Relaxed structures: R-3m NaYS2(10-11) on I4/mmm Bi2O2Se(101)

2 cells of NaYS2(10-11) on 2 of Bi2O2Se(101), with [01-1-1] along [1-1-1]; the film is strained by −1.9% and −3.6% in the plane and +1.4% along its normal. The learned potential PET-MAD placed the film on the substrate, for up to three pairs of terminations. DFT then relaxed up to 6 Å on each side of the interface, with the rest of the substrate held and the rest of the film rigid, and the same atoms of each slab alone.

The strained slab of R-3m NaYS2(10-11) alone (12 Na, 24 S and 12 Y atoms), relaxed in r2SCAN+rVV10:
48
Lattice="1.9422 6.4131 0 -7.769 0 0 0 0 33.6" pbc="T T F"
Na -5.844 1.2 6.726
S -3.96 3.005 7.225
S -0.025 2.898 7.301
Y -1.97 4.272 8.344
Y -5.902 4.359 8.38
S -3.913 6.12 9.081
S -0.076 6.09 9.127
Na -3.919 1.557 9.844
Na -0.069 1.537 9.871
S -5.869 3.383 10.837
S -2.001 3.374 10.835
Y -3.931 5.111 11.671
Y -0.054 5.103 11.665
S -3.936 0.348 12.564
S -0.051 0.348 12.564
Na -5.878 2.175 13.379
Na -1.993 2.175 13.379
S -3.936 4.002 14.195
S -0.051 4.002 14.195
Y -5.878 5.665 15.092
Y -1.993 5.665 15.092
S -5.878 0.915 15.989
S -1.994 0.915 15.989
Na -3.935 2.742 16.804
Na -0.051 2.742 16.804
S -5.878 4.569 17.62
S -1.994 4.569 17.62
Y -3.936 6.232 18.517
Y -0.051 6.232 18.517
S -3.936 1.483 19.413
S -0.051 1.483 19.413
Na -5.878 3.31 20.229
Na -1.993 3.31 20.229
S -3.936 5.136 21.044
S -0.051 5.136 21.044
Y -3.933 0.381 21.944
Y -0.056 0.373 21.939
S -5.889 2.099 22.774
S -1.985 2.108 22.774
Na -3.92 3.945 23.723
Na -0.068 3.927 23.748
S -5.902 5.771 24.526
S -1.967 5.802 24.479
Y -5.853 1.117 25.231
Y -2.018 1.21 25.267
S -3.964 2.586 26.302
S -0.025 2.463 26.395
Na -5.917 4.282 26.874
